Relaxed crystal structures

GaTe (R3m), relaxed in vdW-DF3-opt2:
{"group": "R3m", "cell": {"a": 4.105, "c": 25.074}, "sites": [["Ga", "3a", 0, 0, 0], ["Ga", "3a", 0, 0, 0.0978], ["Te", "3a", 0, 0, 0.2824], ["Te", "3a", 0, 0, 0.4823]]}
